Relaxed crystal structures

Rb3GeSe3 (C2/m), relaxed in r2SCAN+rVV10:
{"group": "C2/m", "cell": {"a": 9.293, "b": 13.209, "c": 8.609, "beta": 115.81}, "sites": [["Rb", "4e", 0.25, 0.25, 0], ["Rb", "4h", 0, 0.1645, 0.5], ["Rb", "4i", 0.2838, 0, 0.3186], ["Ge", "4i", 0.3863, 0, 0.8517], ["Se", "4i", 0.1372, 0, 0.8675], ["Se", "8j", 0.0959, 0.3534, 0.2972]]}

RbTlSe2 (I-4m2), relaxed in r2SCAN+rVV10:
{"group": "I-4m2", "cell": {"a": 4.161, "c": 14.556}, "sites": [["Rb", "2a", 0, 0, 0], ["Tl", "2c", 0, 0.5, 0.25], ["Se", "4e", 0, 0, 0.3654]]}

RbAgSe (P-6m2), relaxed in r2SCAN+rVV10:
{"group": "P-6m2", "cell": {"a": 4.525, "c": 4.908}, "sites": [["Rb", "1a", 0, 0, 0], ["Ag", "1d", "1/3", "2/3", 0.5], ["Se", "1f", "2/3", "1/3", 0.5]]}

Rb2NaAgSe2 (P-6m2), relaxed in r2SCAN+rVV10:
{"group": "P-6m2", "cell": {"a": 4.695, "c": 9.373}, "sites": [["Rb", "2g", 0, 0, 0.2491], ["Ag", "1c", "1/3", "2/3", 0], ["Se", "1e", "2/3", "1/3", 0], ["Na", "1f", "2/3", "1/3", 0.5], ["Se", "1d", "1/3", "2/3", 0.5]]}

RbAuSe2 (Immm), relaxed in r2SCAN+rVV10:
{"group": "Immm", "cell": {"a": 6.524, "b": 9.211, "c": 3.8}, "sites": [["Rb", "2d", 0.5, 0, 0.5], ["Au", "2a", 0, 0, 0], ["Se", "4h", 0, 0.1742, 0.5]]}

RbAgSe (Cmcm), relaxed in r2SCAN+rVV10:
{"group": "Cmcm", "cell": {"a": 6.763, "b": 8.528, "c": 6.472}, "sites": [["Rb", "4c", 0, 0.6298, 0.25], ["Ag", "4a", 0, 0, 0], ["Se", "4c", 0, 0.2199, 0.25]]}
